Relaxed structures: Fm-3m ErSb(100) on Pm-3m PrB6(111)

5 cells of ErSb(100) on 3 of PrB6(111), with [001] along [10-1]; the film is strained by −0.7% and −4.4% in the plane and +0.5% along its normal. The learned potential PET-MAD placed the film on the substrate, for up to three pairs of terminations. DFT then relaxed up to 6 Å on each side of the interface, with the rest of the substrate held and the rest of the film rigid, and the same atoms of each slab alone.

The interface (90 B, 20 Er, 15 Pr and 20 Sb atoms), relaxed in r2SCAN+rVV10:
145
Lattice="5.8479 0 0 -2.9239 15.1933 0 0 0 35.84" pbc="T T F"
B 0.807 0.465 6.758
B 5.043 0.464 6.764
B 2.927 4.136 6.76
B 2.119 5.528 6.764
B 3.731 5.529 6.758
B 0.003 9.2 6.76
B -0.805 10.592 6.764
B 0.807 10.594 6.758
B 2.927 14.265 6.76
Pr -0.007 3.375 7.171
Pr 2.917 8.44 7.171
Pr -0.007 13.504 7.171
B 2.065 1.194 7.497
B 3.784 1.193 7.497
B 2.924 2.679 7.492
B -0.859 6.258 7.497
B 0.861 6.257 7.497
B 0.001 7.743 7.492
B -2.063 11.322 7.497
B 2.065 11.323 7.497
B 2.924 12.808 7.492
B 2.924 0.69 8.979
B 2.056 2.191 8.975
B 3.789 2.19 8.977
B -0.001 5.754 8.979
B -0.868 7.255 8.975
B 0.865 7.254 8.977
B 2.924 10.819 8.979
B -2.059 12.319 8.977
B 2.056 12.32 8.975
Pr 2.926 5.059 9.534
Pr 0.002 10.124 9.534
Pr -2.922 15.188 9.534
B 0.877 2.871 9.952
B 4.968 2.872 9.953
B -0.003 4.393 9.954
B 2.044 7.936 9.953
B 3.801 7.936 9.952
B 2.921 9.458 9.954
B -0.88 13 9.953
B 0.877 13 9.952
B -0.003 14.522 9.954
B 0.001 2.368 11.395
B 0.873 3.881 11.395
B 4.973 3.882 11.395
B 2.925 7.433 11.395
B 2.049 8.946 11.395
B 3.797 8.946 11.395
B 0.001 12.497 11.395
B -0.875 14.011 11.395
B 0.873 14.01 11.395
Pr 2.924 1.688 11.908
Pr 0 6.753 11.908
Pr 2.924 11.817 11.908
B 0.009 1.019 12.375
B 3.8 4.546 12.355
B 2.049 4.55 12.36
B 2.93 6.073 12.353
B -0.889 9.629 12.36
B 0.871 9.633 12.364
B -0.007 11.149 12.36
B -2.042 14.684 12.376
B 2.048 14.686 12.367
B 0.878 0.5 13.827
B 4.962 0.505 13.791
B 2.927 4.038 13.797
B 2.066 5.577 13.786
B 3.821 5.556 13.778
B -0.025 9.117 13.787
B -0.909 10.65 13.79
B 0.847 10.64 13.807
B 2.909 14.176 13.805
Pr 0.018 3.385 14.3
Pr 2.914 8.43 14.28
Pr -0.023 13.513 14.391
B -0.848 6.23 14.733
B 0.908 6.265 14.748
B -0.003 7.757 14.73
B 2.047 1.175 14.817
B 3.798 1.15 14.773
B 2.917 2.694 14.784
B -2.089 11.335 14.757
B 1.994 11.312 14.794
B 2.871 12.836 14.784
B 3.88 2.201 16.176
B 0.052 5.753 16.205
B -0.878 7.228 16.18
B 0.869 7.278 16.198
B 2.894 10.805 16.209
B -2.104 12.34 16.224
B 2.973 0.648 16.264
B 2.116 2.2 16.292
B 1.99 12.295 16.262
Pr 0.082 0.036 16.599
Pr 3.027 5.101 16.58
Pr -0.178 10.002 16.592
B 5.12 2.932 16.949
B 0.095 4.317 16.989
B 3.719 7.942 16.987
B 2.947 9.379 17.026
B 2.059 7.962 17.135
B -0.926 13.052 17.117
B -0.057 14.464 17.216
B 0.947 2.899 17.282
B 0.746 12.875 17.256
Er 3.291 1.887 18.74
Sb 1.288 14.004 19.331
Sb 0.473 1.69 19.542
Er 0.472 4.747 19.503
Sb 0.713 7.907 19.465
Er 3.626 7.895 19.559
Sb -1.933 10.92 19.574
Sb 3.406 4.836 19.702
Er -1.632 13.874 19.717
Er 1.006 10.95 19.79
Sb 3.78 1.75 22.571
Er 0.869 1.78 22.646
Sb 0.768 4.797 22.649
Er 0.856 7.834 22.624
Er 3.699 4.778 22.661
Sb 3.778 7.838 22.673
Er -1.991 10.869 22.651
Sb 0.93 10.909 22.731
Sb -1.979 13.923 22.69
Er 0.946 13.966 22.68
Sb 0.867 1.771 25.681
Sb 3.791 4.81 25.681
Sb 0.867 7.848 25.681
Sb -2.057 10.887 25.681
Sb 0.867 13.926 25.681
Er 3.791 1.769 25.782
Er 0.867 4.808 25.782
Er 3.791 7.846 25.782
Er 0.867 10.885 25.782
Er -2.057 13.923 25.782
Er 0.865 1.769 28.686
Er 3.789 4.807 28.686
Er 0.865 7.846 28.686
Er -2.059 10.885 28.686
Er 0.865 13.923 28.686
Sb 3.79 1.77 29.005
Sb 0.866 4.809 29.005
Sb 3.79 7.848 29.005
Sb 0.866 10.886 29.005
Sb -2.058 13.925 29.005

The strained slab of Fm-3m ErSb(100) alone (20 Er and 20 Sb atoms), relaxed in r2SCAN+rVV10:
40
Lattice="5.8479 0 0 -2.9239 15.1933 0 0 0 23.04" pbc="T T F"
Sb 0.846 1.784 6.771
Sb 3.77 4.822 6.771
Sb 0.847 7.861 6.771
Sb -2.078 10.9 6.771
Sb 0.847 13.938 6.771
Er 3.77 1.784 7.062
Er 0.847 4.822 7.062
Er 3.77 7.861 7.062
Er 0.846 10.9 7.062
Er -2.078 13.938 7.062
Er 0.847 1.783 9.934
Er 3.771 4.822 9.934
Er 0.847 7.861 9.934
Er -2.077 10.899 9.934
Er 0.847 13.938 9.934
Sb 3.771 1.784 10.051
Sb 0.847 4.822 10.05
Sb 3.771 7.861 10.05
Sb 0.847 10.899 10.05
Sb -2.077 13.938 10.05
Sb 0.847 1.783 13.021
Sb 3.771 4.822 13.021
Sb 0.847 7.86 13.021
Sb -2.077 10.899 13.021
Sb 0.847 13.938 13.021
Er 3.771 1.781 13.122
Er 0.847 4.819 13.122
Er 3.771 7.858 13.122
Er 0.847 10.897 13.122
Er -2.077 13.935 13.122
Er 0.845 1.781 16.026
Er 3.769 4.819 16.026
Er 0.845 7.858 16.026
Er -2.079 10.896 16.026
Er 0.845 13.935 16.026
Sb 3.77 1.782 16.345
Sb 0.846 4.821 16.345
Sb 3.77 7.859 16.345
Sb 0.846 10.898 16.345
Sb -2.078 13.937 16.345
